Relaxed structures from a DFT study of these cases:
- a 2-atom Sb cluster on bare tetragonal W2N(001), of the β-Mo2N type
- a single Sb adatom on bare tetragonal W2N(001), of the β-Mo2N type
- a 3-atom Sb cluster on bare tetragonal W2N(001), of the β-Mo2N type
- a 4-atom Sb cluster on bare tetragonal W2N(001), of the β-Mo2N type
- a 5-atom Sb cluster on bare tetragonal W2N(001), of the β-Mo2N type
- a 6-atom Sb cluster on bare tetragonal W2N(001), of the β-Mo2N type

They can include metastable forms and reference structures, such as a clean host or a free molecule. Learned potentials proposed many of the starting structures, and made any amorphous part.

A slab (N32SbW64), relaxed in PBEsol with the first 48 atoms held:
97
Lattice="12.1025 0 0 0 12.1025 0 0 0 24.8" pbc="T T F"
W 3.026 0 2
W 9.077 0 2
W 0 3.026 2
W 6.051 3.026 2
W 3.026 6.051 2
W 9.077 6.051 2
W 0 9.077 2
W 6.051 9.077 2
N 4.538 1.513 2.143
N 10.59 1.513 2.143
N 1.513 4.538 2.143
N 7.564 4.538 2.143
N 4.538 7.564 2.143
N 10.59 7.564 2.143
N 1.513 10.59 2.143
N 7.564 10.59 2.143
W 0 0 2.286
W 6.051 0 2.286
W 3.026 3.026 2.286
W 9.077 3.026 2.286
W 0 6.051 2.286
W 6.051 6.051 2.286
W 3.026 9.077 2.286
W 9.077 9.077 2.286
W 1.513 1.513 3.96
W 7.564 1.513 3.96
W 4.538 4.538 3.96
W 10.59 4.538 3.96
W 1.513 7.564 3.96
W 7.564 7.564 3.96
W 4.538 10.59 3.96
W 10.59 10.59 3.96
N 3.026 0 4.103
N 9.077 0 4.103
N 0 3.026 4.103
N 6.051 3.026 4.103
N 3.026 6.051 4.103
N 9.077 6.051 4.103
N 0 9.077 4.103
N 6.051 9.077 4.103
W 4.538 1.513 4.246
W 10.59 1.513 4.246
W 1.513 4.538 4.246
W 7.564 4.538 4.246
W 4.538 7.564 4.246
W 10.59 7.564 4.246
W 1.513 10.59 4.246
W 7.564 10.59 4.246
W 0.01 0.011 6.125
W 6.06 0.002 6.138
N 1.516 1.509 6.066
N 7.571 1.517 6.069
W 3.014 3.015 6.125
W 9.088 3.036 6.125
N 4.532 4.534 6.069
N 10.586 4.542 6.066
W 6.042 6.049 6.138
W 12.092 6.04 6.125
N 1.509 7.557 6.069
N 7.558 7.57 6.071
W 3.023 9.068 6.138
W 9.079 9.086 6.138
N 4.545 10.584 6.071
N 10.594 10.596 6.069
W 0 3.026 6.297
W 6.051 3.025 6.326
W 3.054 6.08 6.318
W 9.066 6.062 6.32
W 0 9.077 6.326
W 6.051 9.077 6.33
W 3.036 12.092 6.32
W 9.048 12.073 6.318
W 4.538 1.514 7.97
W 10.622 1.545 8.001
W 1.48 4.506 8.001
W 7.565 4.537 7.969
W 4.535 7.561 7.975
W 10.591 7.563 7.969
W 1.511 10.591 7.97
W 7.567 10.593 7.975
W 7.534 1.481 8.067
W 1.465 1.562 8.101
W 10.638 4.491 8.101
W 4.569 4.57 8.067
W 7.58 7.549 8.067
W 1.544 7.595 8.067
W 4.523 10.605 8.067
W 10.558 10.559 8.067
N 3.082 3.023 8.278
N 9.021 3.028 8.277
N 12.1 6.108 8.278
N 0.002 12.047 8.277
N 6.058 6.071 8.352
N 3.046 9.084 8.352
N 9.057 9.07 8.352
N 6.044 12.082 8.352
Sb 0 3.025 10.004

A slab (N32SbW64, net moment 0.1 μB), relaxed in r2SCAN+rVV10 with the first 48 atoms held:
97
Lattice="12.1025 0 0 0 12.1025 0 0 0 24.8" pbc="T T F"
W 3.026 0 2
W 9.077 0 2
W 0 3.026 2
W 6.051 3.026 2
W 3.026 6.051 2
W 9.077 6.051 2
W 0 9.077 2
W 6.051 9.077 2
N 4.538 1.513 2.143
N 10.59 1.513 2.143
N 1.513 4.538 2.143
N 7.564 4.538 2.143
N 4.538 7.564 2.143
N 10.59 7.564 2.143
N 1.513 10.59 2.143
N 7.564 10.59 2.143
W 0 0 2.286
W 6.051 0 2.286
W 3.026 3.026 2.286
W 9.077 3.026 2.286
W 0 6.051 2.286
W 6.051 6.051 2.286
W 3.026 9.077 2.286
W 9.077 9.077 2.286
W 1.513 1.513 3.96
W 7.564 1.513 3.96
W 4.538 4.538 3.96
W 10.59 4.538 3.96
W 1.513 7.564 3.96
W 7.564 7.564 3.96
W 4.538 10.59 3.96
W 10.59 10.59 3.96
N 3.026 0 4.103
N 9.077 0 4.103
N 0 3.026 4.103
N 6.051 3.026 4.103
N 3.026 6.051 4.103
N 9.077 6.051 4.103
N 0 9.077 4.103
N 6.051 9.077 4.103
W 4.538 1.513 4.246
W 10.59 1.513 4.246
W 1.513 4.538 4.246
W 7.564 4.538 4.246
W 4.538 7.564 4.246
W 10.59 7.564 4.246
W 1.513 10.59 4.246
W 7.564 10.59 4.246
W 0.009 0.016 6.123
W 6.064 0.002 6.146
N 1.518 1.507 6.068
N 7.575 1.52 6.075
W 3.009 3.017 6.124
W 9.093 3.034 6.123
N 4.528 4.531 6.076
N 10.584 4.544 6.068
W 6.039 6.05 6.146
W 12.094 6.035 6.124
N 1.506 7.553 6.076
N 7.557 7.572 6.08
W 3.024 9.065 6.146
W 9.078 9.089 6.146
N 4.546 10.583 6.08
N 10.597 10.6 6.075
W 0 3.026 6.311
W 6.051 3.026 6.343
W 3.059 6.084 6.337
W 9.066 6.062 6.337
W 0 9.077 6.343
W 6.051 9.077 6.349
W 3.036 12.092 6.337
W 9.044 12.07 6.337
W 4.534 1.519 7.969
W 10.624 1.546 8.01
W 1.479 4.505 8.01
W 7.569 4.532 7.969
W 4.536 7.562 7.977
W 10.596 7.559 7.969
W 1.506 10.595 7.969
W 7.566 10.592 7.976
W 7.519 1.47 8.081
W 1.455 1.573 8.113
W 10.649 4.48 8.113
W 4.584 4.581 8.082
W 7.584 7.543 8.083
W 1.555 7.61 8.081
W 10.546 10.544 8.081
W 4.518 10.61 8.083
N 3.088 3.027 8.285
N 9.015 3.025 8.283
N 0.001 6.114 8.284
N -0.001 12.041 8.283
N 6.065 6.078 8.385
N 3.052 9.091 8.385
N 9.05 9.063 8.385
N 6.037 12.076 8.385
Sb 0 3.025 10.038

A slab (N32SbW64), relaxed in RPBE with the first 48 atoms held:
97
Lattice="12.1025 0 0 0 12.1025 0 0 0 24.8" pbc="T T F"
W 3.026 0 2
W 9.077 0 2
W 0 3.026 2
W 6.051 3.026 2
W 3.026 6.051 2
W 9.077 6.051 2
W 0 9.077 2
W 6.051 9.077 2
N 4.538 1.513 2.143
N 10.59 1.513 2.143
N 1.513 4.538 2.143
N 7.564 4.538 2.143
N 4.538 7.564 2.143
N 10.59 7.564 2.143
N 1.513 10.59 2.143
N 7.564 10.59 2.143
W 0 0 2.286
W 6.051 0 2.286
W 3.026 3.026 2.286
W 9.077 3.026 2.286
W 0 6.051 2.286
W 6.051 6.051 2.286
W 3.026 9.077 2.286
W 9.077 9.077 2.286
W 1.513 1.513 3.96
W 7.564 1.513 3.96
W 4.538 4.538 3.96
W 10.59 4.538 3.96
W 1.513 7.564 3.96
W 7.564 7.564 3.96
W 4.538 10.59 3.96
W 10.59 10.59 3.96
N 3.026 0 4.103
N 9.077 0 4.103
N 0 3.026 4.103
N 6.051 3.026 4.103
N 3.026 6.051 4.103
N 9.077 6.051 4.103
N 0 9.077 4.103
N 6.051 9.077 4.103
W 4.538 1.513 4.246
W 10.59 1.513 4.246
W 1.513 4.538 4.246
W 7.564 4.538 4.246
W 4.538 7.564 4.246
W 10.59 7.564 4.246
W 1.513 10.59 4.246
W 7.564 10.59 4.246
N 1.516 1.509 6.13
N 7.57 1.518 6.134
N 4.532 4.534 6.135
N 10.586 4.542 6.13
N 1.508 7.558 6.135
N 7.559 7.569 6.137
N 4.544 10.585 6.137
N 10.595 10.596 6.134
W 0.009 0.016 6.212
W 6.058 0.003 6.215
W 3.01 3.016 6.212
W 9.093 3.035 6.212
W 6.045 6.049 6.215
W 12.093 6.036 6.212
W 3.023 9.07 6.215
W 9.08 9.084 6.215
W 0 3.026 6.386
W 6.051 3.026 6.413
W 3.054 6.08 6.402
W 9.067 6.061 6.409
W 0 9.077 6.413
W 6.051 9.077 6.416
W 3.036 12.092 6.409
W 9.048 12.074 6.401
W 4.537 1.512 8.084
W 10.621 1.544 8.129
W 1.482 4.507 8.129
W 7.566 4.54 8.084
W 4.534 7.56 8.086
W 10.589 7.562 8.084
W 1.514 10.592 8.084
W 7.568 10.594 8.086
W 7.536 1.478 8.173
W 1.458 1.569 8.216
W 10.646 4.483 8.216
W 4.567 4.573 8.173
W 1.547 7.593 8.173
W 7.578 7.55 8.175
W 4.524 10.604 8.175
W 10.555 10.561 8.173
N 3.086 3.024 8.425
N 9.016 3.027 8.424
N 12.101 6.112 8.425
N 0.002 12.042 8.424
N 6.058 6.073 8.509
N 3.047 9.084 8.509
N 9.055 9.07 8.509
N 6.045 12.081 8.509
Sb 0 3.025 10.21

A slab (N32Sb2W64), relaxed in PBEsol with the first 48 atoms held:
98
Lattice="12.1025 0 0 0 12.1025 0 0 0 24.8" pbc="T T F"
W 3.026 0 2
W 9.077 0 2
W 0 3.026 2
W 6.051 3.026 2
W 3.026 6.051 2
W 9.077 6.051 2
W 0 9.077 2
W 6.051 9.077 2
N 4.538 1.513 2.143
N 10.59 1.513 2.143
N 1.513 4.538 2.143
N 7.564 4.538 2.143
N 4.538 7.564 2.143
N 10.59 7.564 2.143
N 1.513 10.59 2.143
N 7.564 10.59 2.143
W 0 0 2.286
W 6.051 0 2.286
W 3.026 3.026 2.286
W 9.077 3.026 2.286
W 0 6.051 2.286
W 6.051 6.051 2.286
W 3.026 9.077 2.286
W 9.077 9.077 2.286
W 1.513 1.513 3.96
W 7.564 1.513 3.96
W 4.538 4.538 3.96
W 10.59 4.538 3.96
W 1.513 7.564 3.96
W 7.564 7.564 3.96
W 4.538 10.59 3.96
W 10.59 10.59 3.96
N 3.026 0 4.103
N 9.077 0 4.103
N 0 3.026 4.103
N 6.051 3.026 4.103
N 3.026 6.051 4.103
N 9.077 6.051 4.103
N 0 9.077 4.103
N 6.051 9.077 4.103
W 4.538 1.513 4.246
W 10.59 1.513 4.246
W 1.513 4.538 4.246
W 7.564 4.538 4.246
W 4.538 7.564 4.246
W 10.59 7.564 4.246
W 1.513 10.59 4.246
W 7.564 10.59 4.246
W 3.019 9.071 6.01
W 0.004 0.019 6.143
N 1.511 1.515 6.058
N 7.57 1.511 6.067
W 3.018 3.019 6.06
W 9.084 3.029 6.127
N 4.538 4.526 6.062
N 10.592 4.549 6.073
W 6.053 6.044 6.146
W -0.001 6.064 6.144
N 1.511 7.571 6.058
N 7.559 7.561 6.076
W 9.075 9.076 6.133
N 4.534 10.583 6.078
N 10.589 10.59 6.073
W 6.048 12.087 6.151
W 9.081 0.005 6.327
W 12.088 3.011 6.325
W 6.083 3.061 6.308
W 3.026 6.046 6.31
W 9.076 6.056 6.329
W 6.055 9.102 6.334
W 12.088 9.057 6.325
W 3.024 12.092 6.332
W 4.517 7.56 7.947
W 4.504 1.537 8
W 10.579 1.527 7.979
W 1.534 4.536 7.951
W 7.578 4.527 7.97
W 10.573 7.582 7.968
W 1.571 10.557 8.023
W 7.586 10.586 7.976
W 1.479 1.42 8.129
W 7.541 1.527 8.06
N 3.018 3.096 8.149
W 10.601 4.527 8.068
W 4.592 4.628 8.059
W 1.455 7.454 8.062
W 7.555 7.579 8.071
N 3.026 8.994 8.059
W 10.591 10.587 8.068
W 4.556 10.694 8.156
N 9.067 3.025 8.338
N 12.049 12.091 8.335
N 6.105 0.006 8.353
N 12.053 6.025 8.369
N 6.098 6.07 8.364
N 9.082 9.076 8.35
Sb 3.083 1.063 10.345
Sb 3.009 10.39 10.496

A slab (N32Sb2W64), relaxed in PBEsol with the first 48 atoms held:
98
Lattice="12.1025 0 0 0 12.1025 0 0 0 24.8" pbc="T T F"
W 3.026 0 2
W 9.077 0 2
W 0 3.026 2
W 6.051 3.026 2
W 3.026 6.051 2
W 9.077 6.051 2
W 0 9.077 2
W 6.051 9.077 2
N 4.538 1.513 2.143
N 10.59 1.513 2.143
N 1.513 4.538 2.143
N 7.564 4.538 2.143
N 4.538 7.564 2.143
N 10.59 7.564 2.143
N 1.513 10.59 2.143
N 7.564 10.59 2.143
W 0 0 2.286
W 6.051 0 2.286
W 3.026 3.026 2.286
W 9.077 3.026 2.286
W 0 6.051 2.286
W 6.051 6.051 2.286
W 3.026 9.077 2.286
W 9.077 9.077 2.286
W 1.513 1.513 3.96
W 7.564 1.513 3.96
W 4.538 4.538 3.96
W 10.59 4.538 3.96
W 1.513 7.564 3.96
W 7.564 7.564 3.96
W 4.538 10.59 3.96
W 10.59 10.59 3.96
N 3.026 0 4.103
N 9.077 0 4.103
N 0 3.026 4.103
N 6.051 3.026 4.103
N 3.026 6.051 4.103
N 9.077 6.051 4.103
N 0 9.077 4.103
N 6.051 9.077 4.103
W 4.538 1.513 4.246
W 10.59 1.513 4.246
W 1.513 4.538 4.246
W 7.564 4.538 4.246
W 4.538 7.564 4.246
W 10.59 7.564 4.246
W 1.513 10.59 4.246
W 7.564 10.59 4.246
W 0.019 6.059 5.952
W 0.007 0.005 6.082
N 1.513 1.504 6.059
N 7.566 1.515 6.069
W 3.015 3.009 6.144
N 4.531 4.536 6.076
N 10.604 4.553 6.094
W 6.047 6.054 6.137
N 1.514 7.558 6.062
N 7.568 7.562 6.076
W 9.076 9.084 6.147
N 4.538 10.577 6.073
N 10.589 10.597 6.064
W 6.047 12.096 6.128
W 9.085 3.038 6.153
W 3.018 9.06 6.15
W 3.039 0.007 6.324
W 0.002 3.041 6.304
W 6.045 3.019 6.324
W 9.065 6.019 6.333
W 3.036 6.066 6.332
W 0.01 9.093 6.318
W 6.051 9.07 6.329
W 9.04 12.063 6.309
W 10.609 7.551 7.946
W 4.552 1.496 7.979
W 10.621 1.498 7.984
W 7.535 4.542 7.973
W 1.438 4.586 8.028
N 12.098 6.117 7.971
W 4.551 7.55 7.97
W 1.488 10.608 7.964
W 7.551 10.595 7.969
W 7.566 1.486 8.063
W 1.547 1.636 8.112
W 4.556 4.54 8.071
W 7.58 7.549 8.069
W 1.576 7.671 8.077
W 10.543 10.508 8.062
W 4.528 10.598 8.067
W 10.576 4.414 8.161
N 0.008 12.052 8.193
N 3.1 3.042 8.33
N 8.99 3.013 8.347
N 6.054 12.091 8.345
N 6.048 6.064 8.357
N 3.069 9.111 8.378
N 9.037 9.061 8.359
Sb 12.003 2.433 10.187
Sb 12.084 5.198 10.5

A slab (N32Sb2W64, net moment 0.3 μB), relaxed in r2SCAN+rVV10 with the first 48 atoms held:
98
Lattice="12.1025 0 0 0 12.1025 0 0 0 24.8" pbc="T T F"
W 3.026 0 2
W 9.077 0 2
W 0 3.026 2
W 6.051 3.026 2
W 3.026 6.051 2
W 9.077 6.051 2
W 0 9.077 2
W 6.051 9.077 2
N 4.538 1.513 2.143
N 10.59 1.513 2.143
N 1.513 4.538 2.143
N 7.564 4.538 2.143
N 4.538 7.564 2.143
N 10.59 7.564 2.143
N 1.513 10.59 2.143
N 7.564 10.59 2.143
W 0 0 2.286
W 6.051 0 2.286
W 3.026 3.026 2.286
W 9.077 3.026 2.286
W 0 6.051 2.286
W 6.051 6.051 2.286
W 3.026 9.077 2.286
W 9.077 9.077 2.286
W 1.513 1.513 3.96
W 7.564 1.513 3.96
W 4.538 4.538 3.96
W 10.59 4.538 3.96
W 1.513 7.564 3.96
W 7.564 7.564 3.96
W 4.538 10.59 3.96
W 10.59 10.59 3.96
N 3.026 0 4.103
N 9.077 0 4.103
N 0 3.026 4.103
N 6.051 3.026 4.103
N 3.026 6.051 4.103
N 9.077 6.051 4.103
N 0 9.077 4.103
N 6.051 9.077 4.103
W 4.538 1.513 4.246
W 10.59 1.513 4.246
W 1.513 4.538 4.246
W 7.564 4.538 4.246
W 4.538 7.564 4.246
W 10.59 7.564 4.246
W 1.513 10.59 4.246
W 7.564 10.59 4.246
W 3.031 3.023 6.003
W 3.013 9.073 5.984
N 1.52 1.523 6.083
N 7.57 1.511 6.074
W 9.086 3.031 6.13
N 4.531 4.519 6.068
N 10.597 4.552 6.081
N 1.515 7.58 6.065
N 7.554 7.551 6.083
W 9.07 9.071 6.13
N 4.528 10.577 6.088
N 10.582 10.59 6.077
W 12.101 0.019 6.156
W 6.049 6.037 6.159
W -0.001 6.07 6.155
W 6.051 12.089 6.155
W 9.081 0.005 6.346
W 12.081 2.996 6.347
W 6.081 3.062 6.328
W 3.029 6.051 6.321
W 9.077 6.054 6.348
W 6.061 9.106 6.348
W 12.08 9.051 6.336
W 3.02 12.094 6.363
W 1.549 4.534 7.936
W 4.501 7.57 7.943
W 10.568 1.525 7.985
W 4.483 1.551 8.011
W 7.581 4.521 7.975
W 10.571 7.585 7.973
N 3.021 8.998 8.046
W 1.584 10.547 8.021
W 7.59 10.583 7.976
W 7.527 1.528 8.074
N 3.026 3.104 8.078
W 10.601 4.519 8.083
W 4.617 4.672 8.075
W 1.437 7.428 8.076
W 7.554 7.59 8.085
W 10.62 10.584 8.078
W 1.445 1.387 8.159
W 4.6 10.715 8.166
N 6.116 0.017 8.391
N 9.063 3.018 8.363
N 12.036 6.008 8.405
N 6.121 6.095 8.403
N 9.091 9.086 8.368
N 12.039 12.079 8.389
Sb 3.043 1.305 10.426
Sb 3.029 10.595 10.476

A slab (N32Sb2W64), relaxed in RPBE with the first 48 atoms held:
98
Lattice="12.1025 0 0 0 12.1025 0 0 0 24.8" pbc="T T F"
W 3.026 0 2
W 9.077 0 2
W 0 3.026 2
W 6.051 3.026 2
W 3.026 6.051 2
W 9.077 6.051 2
W 0 9.077 2
W 6.051 9.077 2
N 4.538 1.513 2.143
N 10.59 1.513 2.143
N 1.513 4.538 2.143
N 7.564 4.538 2.143
N 4.538 7.564 2.143
N 10.59 7.564 2.143
N 1.513 10.59 2.143
N 7.564 10.59 2.143
W 0 0 2.286
W 6.051 0 2.286
W 3.026 3.026 2.286
W 9.077 3.026 2.286
W 0 6.051 2.286
W 6.051 6.051 2.286
W 3.026 9.077 2.286
W 9.077 9.077 2.286
W 1.513 1.513 3.96
W 7.564 1.513 3.96
W 4.538 4.538 3.96
W 10.59 4.538 3.96
W 1.513 7.564 3.96
W 7.564 7.564 3.96
W 4.538 10.59 3.96
W 10.59 10.59 3.96
N 3.026 0 4.103
N 9.077 0 4.103
N 0 3.026 4.103
N 6.051 3.026 4.103
N 3.026 6.051 4.103
N 9.077 6.051 4.103
N 0 9.077 4.103
N 6.051 9.077 4.103
W 4.538 1.513 4.246
W 10.59 1.513 4.246
W 1.513 4.538 4.246
W 7.564 4.538 4.246
W 4.538 7.564 4.246
W 10.59 7.564 4.246
W 1.513 10.59 4.246
W 7.564 10.59 4.246
N 1.511 1.512 6.115
N 7.568 1.509 6.136
W 3.014 3.012 6.139
N 4.538 4.527 6.122
N 10.594 4.548 6.141
N 1.512 7.573 6.12
N 7.559 7.559 6.143
W 3.031 9.083 6.113
N 4.54 10.588 6.122
N 10.588 10.594 6.139
W 0.009 0.025 6.229
W 9.084 3.026 6.21
W 6.051 6.044 6.221
W 0 6.063 6.22
W 9.071 9.079 6.214
W 6.045 12.08 6.232
W 9.08 0.003 6.418
W 12.093 3.014 6.419
W 6.074 3.051 6.398
W 3.028 6.051 6.39
W 9.075 6.052 6.417
W 6.055 9.093 6.426
W 12.088 9.061 6.406
W 3.027 12.098 6.443
W 4.504 1.534 8.141
W 10.583 1.516 8.097
W 7.571 4.525 8.082
W 1.527 4.554 8.062
W 4.521 7.55 8.062
W 10.58 7.58 8.08
W 1.558 10.565 8.149
W 7.577 10.589 8.095
W 7.551 1.529 8.17
W 10.598 4.524 8.179
W 4.589 4.622 8.161
W 1.454 7.471 8.163
W 7.556 7.577 8.18
N 3.029 8.993 8.219
W 10.6 10.577 8.174
W 1.508 1.447 8.256
N 3.017 3.109 8.263
W 4.544 10.665 8.268
N 6.095 0.005 8.493
N 9.069 3.023 8.502
N 12.049 6.032 8.531
N 6.1 6.066 8.526
N 9.084 9.079 8.506
N 12.062 12.096 8.485
Sb 3.058 1.316 10.62
Sb 3.017 10.591 10.668

A slab (N32Sb3W64), relaxed in PBEsol with the first 48 atoms held:
99
Lattice="12.1025 0 0 0 12.1025 0 0 0 24.8" pbc="T T F"
W 3.026 0 2
W 9.077 0 2
W 0 3.026 2
W 6.051 3.026 2
W 3.026 6.051 2
W 9.077 6.051 2
W 0 9.077 2
W 6.051 9.077 2
N 4.538 1.513 2.143
N 10.59 1.513 2.143
N 1.513 4.538 2.143
N 7.564 4.538 2.143
N 4.538 7.564 2.143
N 10.59 7.564 2.143
N 1.513 10.59 2.143
N 7.564 10.59 2.143
W 0 0 2.286
W 6.051 0 2.286
W 3.026 3.026 2.286
W 9.077 3.026 2.286
W 0 6.051 2.286
W 6.051 6.051 2.286
W 3.026 9.077 2.286
W 9.077 9.077 2.286
W 1.513 1.513 3.96
W 7.564 1.513 3.96
W 4.538 4.538 3.96
W 10.59 4.538 3.96
W 1.513 7.564 3.96
W 7.564 7.564 3.96
W 4.538 10.59 3.96
W 10.59 10.59 3.96
N 3.026 0 4.103
N 9.077 0 4.103
N 0 3.026 4.103
N 6.051 3.026 4.103
N 3.026 6.051 4.103
N 9.077 6.051 4.103
N 0 9.077 4.103
N 6.051 9.077 4.103
W 4.538 1.513 4.246
W 10.59 1.513 4.246
W 1.513 4.538 4.246
W 7.564 4.538 4.246
W 4.538 7.564 4.246
W 10.59 7.564 4.246
W 1.513 10.59 4.246
W 7.564 10.59 4.246
W 9.087 9.074 6.006
W 6.038 0.01 6.144
N 1.509 1.504 6.068
N 7.557 1.531 6.056
W 3.028 3.014 6.124
W 9.086 3.033 6.051
N 4.537 4.54 6.064
N 10.59 4.545 6.056
N 1.513 7.566 6.073
N 7.568 7.574 6.072
W 3.015 9.07 6.123
N 4.541 10.593 6.07
N 10.573 10.589 6.065
W 0.003 12.079 6.147
W 0.009 6.036 6.155
W 6.057 6.067 6.153
W 3.044 0.016 6.32
W 9.071 0.013 6.304
W 0.003 3.042 6.322
W 6.017 2.987 6.311
W 3.029 6.048 6.322
W 9.038 6.028 6.331
W 6.04 9.047 6.334
W 0.019 9.114 6.285
W 10.562 1.508 7.949
W 7.585 10.583 7.939
W 4.521 1.522 7.977
W 1.546 4.516 7.974
W 7.603 4.502 8.011
W 4.513 7.568 7.981
W 10.544 7.631 8.032
W 1.536 10.546 8.015
W 7.525 1.416 8.052
W 1.51 1.548 8.059
N 9.078 2.949 8.134
W 4.548 4.552 8.056
W 10.589 4.625 8.132
W 7.515 7.442 8.145
W 1.399 7.611 8.107
N 9.059 9.173 8.056
W 4.572 10.604 8.065
W 10.747 10.675 8.095
N 0.064 0.086 8.342
N 3.058 3.026 8.347
N 0.052 5.991 8.31
N 3.06 9.058 8.284
N 6.006 6.027 8.362
N 6.016 12.095 8.37
Sb 12.009 9.077 10.027
Sb 9.022 4.774 10.416
Sb 8.998 7.563 10.512

A slab (N32Sb3W64), relaxed in PBEsol with the first 48 atoms held:
99
Lattice="12.1025 0 0 0 12.1025 0 0 0 24.8" pbc="T T F"
W 3.026 0 2
W 9.077 0 2
W 0 3.026 2
W 6.051 3.026 2
W 3.026 6.051 2
W 9.077 6.051 2
W 0 9.077 2
W 6.051 9.077 2
N 4.538 1.513 2.143
N 10.59 1.513 2.143
N 1.513 4.538 2.143
N 7.564 4.538 2.143
N 4.538 7.564 2.143
N 10.59 7.564 2.143
N 1.513 10.59 2.143
N 7.564 10.59 2.143
W 0 0 2.286
W 6.051 0 2.286
W 3.026 3.026 2.286
W 9.077 3.026 2.286
W 0 6.051 2.286
W 6.051 6.051 2.286
W 3.026 9.077 2.286
W 9.077 9.077 2.286
W 1.513 1.513 3.96
W 7.564 1.513 3.96
W 4.538 4.538 3.96
W 10.59 4.538 3.96
W 1.513 7.564 3.96
W 7.564 7.564 3.96
W 4.538 10.59 3.96
W 10.59 10.59 3.96
N 3.026 0 4.103
N 9.077 0 4.103
N 0 3.026 4.103
N 6.051 3.026 4.103
N 3.026 6.051 4.103
N 9.077 6.051 4.103
N 0 9.077 4.103
N 6.051 9.077 4.103
W 4.538 1.513 4.246
W 10.59 1.513 4.246
W 1.513 4.538 4.246
W 7.564 4.538 4.246
W 4.538 7.564 4.246
W 10.59 7.564 4.246
W 1.513 10.59 4.246
W 7.564 10.59 4.246
W 3.016 3.033 6.002
W 3.022 9.074 6.037
W 12.099 0.02 6.147
N 1.531 1.515 6.068
N 7.561 1.509 6.071
W 9.084 3.031 6.114
N 4.535 4.529 6.074
N 10.589 4.536 6.074
W 6.044 6.038 6.149
N 1.514 7.561 6.062
N 7.567 7.566 6.065
W 9.075 9.088 6.12
N 4.547 10.573 6.057
N 10.595 10.6 6.07
W 6.06 12.096 6.144
W 12.094 6.061 6.158
W 12.083 2.986 6.287
W 6.063 3.055 6.335
W 3.062 6.076 6.332
W 9.072 6.053 6.321
W 6.083 9.114 6.312
W 12.099 9.058 6.323
W 3.029 12.09 6.305
W 9.054 12.082 6.32
W 4.513 1.524 7.936
W 1.545 10.591 7.944
W 10.565 1.561 8.009
W 1.562 4.466 8.034
W 7.591 4.532 7.976
W 4.494 7.603 8.003
W 10.556 7.585 7.969
W 7.585 10.581 7.972
W 1.348 1.416 8.097
W 7.527 1.493 8.066
N 3.042 2.929 8.054
W 10.709 4.498 8.108
W 4.594 4.667 8.147
W 1.503 7.465 8.135
W 7.555 7.551 8.055
N 3.023 9.15 8.119
W 10.588 10.551 8.06
W 4.578 10.691 8.054
N 9.04 3.045 8.275
N 12.047 6.109 8.323
N 12.033 12.011 8.346
N 6.085 0.007 8.375
N 6.098 6.079 8.365
N 9.043 9.073 8.351
Sb 0.077 3.013 10.022
Sb 3.082 7.339 10.416
Sb 3.114 4.548 10.511

A slab (N32Sb3W64, net moment 0.4 μB), relaxed in PBEsol with the first 48 atoms held:
99
Lattice="12.1025 0 0 0 12.1025 0 0 0 24.8" pbc="T T F"
W 3.026 0 2
W 9.077 0 2
W 0 3.026 2
W 6.051 3.026 2
W 3.026 6.051 2
W 9.077 6.051 2
W 0 9.077 2
W 6.051 9.077 2
N 4.538 1.513 2.143
N 10.59 1.513 2.143
N 1.513 4.538 2.143
N 7.564 4.538 2.143
N 4.538 7.564 2.143
N 10.59 7.564 2.143
N 1.513 10.59 2.143
N 7.564 10.59 2.143
W 0 0 2.286
W 6.051 0 2.286
W 3.026 3.026 2.286
W 9.077 3.026 2.286
W 0 6.051 2.286
W 6.051 6.051 2.286
W 3.026 9.077 2.286
W 9.077 9.077 2.286
W 1.513 1.513 3.96
W 7.564 1.513 3.96
W 4.538 4.538 3.96
W 10.59 4.538 3.96
W 1.513 7.564 3.96
W 7.564 7.564 3.96
W 4.538 10.59 3.96
W 10.59 10.59 3.96
N 3.026 0 4.103
N 9.077 0 4.103
N 0 3.026 4.103
N 6.051 3.026 4.103
N 3.026 6.051 4.103
N 9.077 6.051 4.103
N 0 9.077 4.103
N 6.051 9.077 4.103
W 4.538 1.513 4.246
W 10.59 1.513 4.246
W 1.513 4.538 4.246
W 7.564 4.538 4.246
W 4.538 7.564 4.246
W 10.59 7.564 4.246
W 1.513 10.59 4.246
W 7.564 10.59 4.246
W 0.001 0.006 6.029
W 6.05 12.096 6.018
N 1.505 1.517 6.06
N 7.557 1.506 6.063
W 3.016 3.024 6.146
N 4.532 4.536 6.074
N 10.59 4.538 6.074
W 6.047 6.046 6.131
W 0.006 6.057 6.132
N 1.52 7.567 6.075
N 7.565 7.566 6.074
W 3.035 9.079 6.145
N 4.546 10.586 6.061
N 10.598 10.597 6.063
W 9.062 3.017 6.153
W 9.093 9.086 6.153
W 3.024 -0.001 6.31
W 9.076 0 6.347
W 0.02 3.044 6.32
W 6.072 3.035 6.327
W 3.026 6.051 6.328
W 9.078 6.052 6.325
W 6.033 9.061 6.319
W 12.084 9.067 6.328
W 4.541 1.491 7.946
W 10.621 1.469 8.003
W 1.5 4.555 7.969
W 7.557 4.569 7.978
W 4.555 7.547 7.968
W 10.599 7.537 7.978
W 1.512 10.61 7.951
W 7.531 10.636 8.002
N 5.991 0.013 8.082
W 1.613 1.564 8.062
W 7.654 1.581 8.13
W 4.551 4.526 8.07
W 10.591 4.537 8.067
W 1.502 7.577 8.071
W 7.566 7.565 8.067
W 4.438 10.538 8.062
W 10.501 10.525 8.128
N 0.06 12.091 8.095
N 0.003 6.046 8.344
N 6.049 6.057 8.344
N 3.049 3.069 8.366
N 9.097 3.084 8.352
N 3.006 9.032 8.367
N 9.056 9.023 8.351
Sb 10.573 0.01 10.434
Sb 7.511 12.098 10.439
Sb 9.055 12.08 12.719
